Relaxed crystal structures

LiLu2RuO6 (P21/c), relaxed in r2SCAN:
{"group": "P2_1/c", "cell": {"a": 5.179, "b": 5.584, "c": 9.243, "beta": 125.46}, "sites": [["Lu", "4e", 0.2715, 0.0792, 0.7458], ["Li", "2a", 0, 0, 0], ["Ru", "2d", 0.5, 0, 0.5], ["O", "4e", 0.1281, 0.0507, 0.258], ["O", "4e", 0.2518, 0.6825, 0.0579], ["O", "4e", 0.3959, 0.2043, 0.0701]]}

NaLu2RuO6 (P21/c), relaxed in r2SCAN:
{"group": "P2_1/c", "cell": {"a": 5.301, "b": 5.684, "c": 9.637, "beta": 125.46}, "sites": [["Lu", "4e", 0.2614, 0.0678, 0.7357], ["Na", "2a", 0, 0, 0], ["Ru", "2d", 0.5, 0, 0.5], ["O", "4e", 0.1282, 0.0824, 0.2756], ["O", "4e", 0.25, 0.6721, 0.0512], ["O", "4e", 0.4337, 0.2194, 0.0957]]}

Lu2AgRuO6 (Pnnm), relaxed in r2SCAN:
{"group": "Pnnm", "cell": {"a": 5.343, "b": 5.61, "c": 8.72}, "sites": [["Ag", "2a", 0, 0, 0], ["Lu", "4f", 0, 0.5, 0.2102], ["Ru", "2b", 0, 0, 0.5], ["O", "4g", 0.1839, 0.3318, 0], ["O", "8h", 0.1506, 0.2042, 0.3411]]}

Lu2CuRuO6 (P21/c), relaxed in r2SCAN:
{"group": "P2_1/c", "cell": {"a": 5.146, "b": 5.476, "c": 9.795, "beta": 124.41}, "sites": [["Lu", "4e", 0.2773, 0.0705, 0.7394], ["Cu", "2a", 0, 0, 0], ["Ru", "2d", 0.5, 0, 0.5], ["O", "4e", 0.1341, 0.0674, 0.2788], ["O", "4e", 0.2502, 0.7001, 0.0611], ["O", "4e", 0.3907, 0.2018, 0.0852]]}

Lu2CuRuO6 (P21/c), relaxed in r2SCAN:
{"group": "P2_1/c", "cell": {"a": 7.901, "b": 5.16, "c": 5.488, "beta": 90.2}, "sites": [["Lu", "4e", 0.7756, 0.5313, 0.0762], ["Cu", "2a", 0, 0, 0], ["Ru", "2b", 0.5, 0, 0], ["O", "4e", 0.2799, 0.8516, 0.0609], ["O", "4e", 0.0437, 0.3106, 0.1925], ["O", "4e", 0.4061, 0.3018, 0.2017]]}

Lu2CuRuO6 (P21/m), relaxed in r2SCAN:
{"group": "P2_1/m", "cell": {"a": 7.931, "b": 7.395, "c": 7.554, "beta": 94.86}, "sites": [["Cu", "2a", 0, 0, 0], ["Cu", "2c", 0, 0, 0.5], ["Ru", "2b", 0.5, 0, 0], ["Ru", "2d", 0.5, 0, 0.5], ["Lu", "2e", 0.1902, 0.25, 0.2764], ["Lu", "2e", 0.2087, 0.25, 0.795], ["Lu", "2e", 0.7238, 0.25, 0.7948], ["Lu", "2e", 0.7406, 0.25, 0.3113], ["O", "2e", 0.9715, 0.25, 0.9267], ["O", "2e", 0.081, 0.25, 0.5338], ["O", "2e", 0.5995, 0.25, 0.0462], ["O", "2e", 0.4612, 0.25, 0.3969], ["O", "4f", 0.2785, 0.0607, 0.0715], ["O", "4f", 0.7348, 0.0651, 0.5694], ["O", "4f", 0.4211, 0.0608, 0.7426], ["O", "4f", 0.9408, 0.0561, 0.2465]]}

Ca2LuRuO6 (P42/n), relaxed in r2SCAN:
{"group": "P4_2/n", "origin": 2, "cell": {"a": 7.962, "c": 7.934}, "sites": [["Ru", "4c", 0, 0, 0], ["Lu", "4d", 0, 0, 0.5], ["Ca", "2a", 0.25, 0.25, 0.25], ["Ca", "2b", 0.25, 0.25, 0.75], ["Ca", "4e", 0.75, 0.25, 0.2222], ["O", "8g", 0.2363, 0.0424, 0.9469], ["O", "8g", 0.9423, 0.2357, 0.9618], ["O", "8g", 0.0423, 0.0477, 0.236]]}

Lu2CuRuO6 (P21/c), relaxed in HSE06:
{"group": "P2_1/c", "cell": {"a": 7.942, "b": 5.179, "c": 5.469, "beta": 90.02}, "sites": [["Lu", "4e", 0.775, 0.5309, 0.0732], ["Cu", "2a", 0, 0, 0], ["Ru", "2b", 0.5, 0, 0], ["O", "4e", 0.2832, 0.8537, 0.0594], ["O", "4e", 0.0453, 0.3086, 0.1933], ["O", "4e", 0.4066, 0.2987, 0.2047]]}

Ca2LuRuO6 (Pna21), relaxed in r2SCAN:
{"group": "Pna2_1", "cell": {"a": 11.463, "b": 7.939, "c": 5.477}, "sites": [["Ru", "4a", 0.8767, 0.0034, 0], ["Lu", "4a", 0.376, -0.0027, 0.003], ["Ca", "4a", 0.8486, 0.2442, 0.4869], ["Ca", "4a", 0.0948, 0.2417, 0.0181], ["O", "4a", 0.896, 0.2373, 0.8979], ["O", "4a", 0.1444, 0.2295, 0.603], ["O", "4a", 0.9771, 0.0495, 0.3001], ["O", "4a", 0.471, 0.0653, 0.3146], ["O", "4a", 0.2124, 0.0421, 0.2131], ["O", "4a", 0.7403, 0.0643, 0.1841]]}
